Relaxed crystal structures

Hf3Ir2Pt7 (P4/mmm), relaxed in r2SCAN:
{"group": "P4/mmm", "cell": {"a": 3.97, "c": 12.081}, "sites": [["Hf", "1a", 0, 0, 0], ["Hf", "2g", 0, 0, 0.3346], ["Pt", "1c", 0.5, 0.5, 0], ["Ir", "2h", 0.5, 0.5, 0.333], ["Pt", "4i", 0, 0.5, 0.1677], ["Pt", "2e", 0, 0.5, 0.5]]}

Hf3Ir2Pt7 (P4/mmm), relaxed in r2SCAN:
{"group": "P4/mmm", "cell": {"a": 4.005, "c": 11.887}, "sites": [["Hf", "1a", 0, 0, 0], ["Hf", "2g", 0, 0, 0.3402], ["Pt", "1c", 0.5, 0.5, 0], ["Pt", "2h", 0.5, 0.5, 0.3357], ["Pt", "4i", 0, 0.5, 0.1675], ["Ir", "2e", 0, 0.5, 0.5]]}

Hf3Os2Pt7 (P4/mmm), relaxed in r2SCAN:
{"group": "P4/mmm", "cell": {"a": 3.995, "c": 11.935}, "sites": [["Hf", "1a", 0, 0, 0], ["Hf", "2g", 0, 0, 0.342], ["Pt", "1c", 0.5, 0.5, 0], ["Pt", "2h", 0.5, 0.5, 0.3344], ["Pt", "4i", 0, 0.5, 0.1674], ["Os", "2e", 0, 0.5, 0.5]]}

Hf3Ru2Pt7 (P4/mmm), relaxed in r2SCAN:
{"group": "P4/mmm", "cell": {"a": 3.989, "c": 11.916}, "sites": [["Hf", "1a", 0, 0, 0], ["Hf", "2g", 0, 0, 0.3437], ["Pt", "1c", 0.5, 0.5, 0], ["Pt", "2h", 0.5, 0.5, 0.3352], ["Pt", "4i", 0, 0.5, 0.1681], ["Ru", "2e", 0, 0.5, 0.5]]}

HfRuPt2 (P4/mmm), relaxed in r2SCAN:
{"group": "P4/mmm", "cell": {"a": 3.914, "c": 4.079}, "sites": [["Hf", "1a", 0, 0, 0], ["Ru", "1c", 0.5, 0.5, 0], ["Pt", "2e", 0, 0.5, 0.5]]}
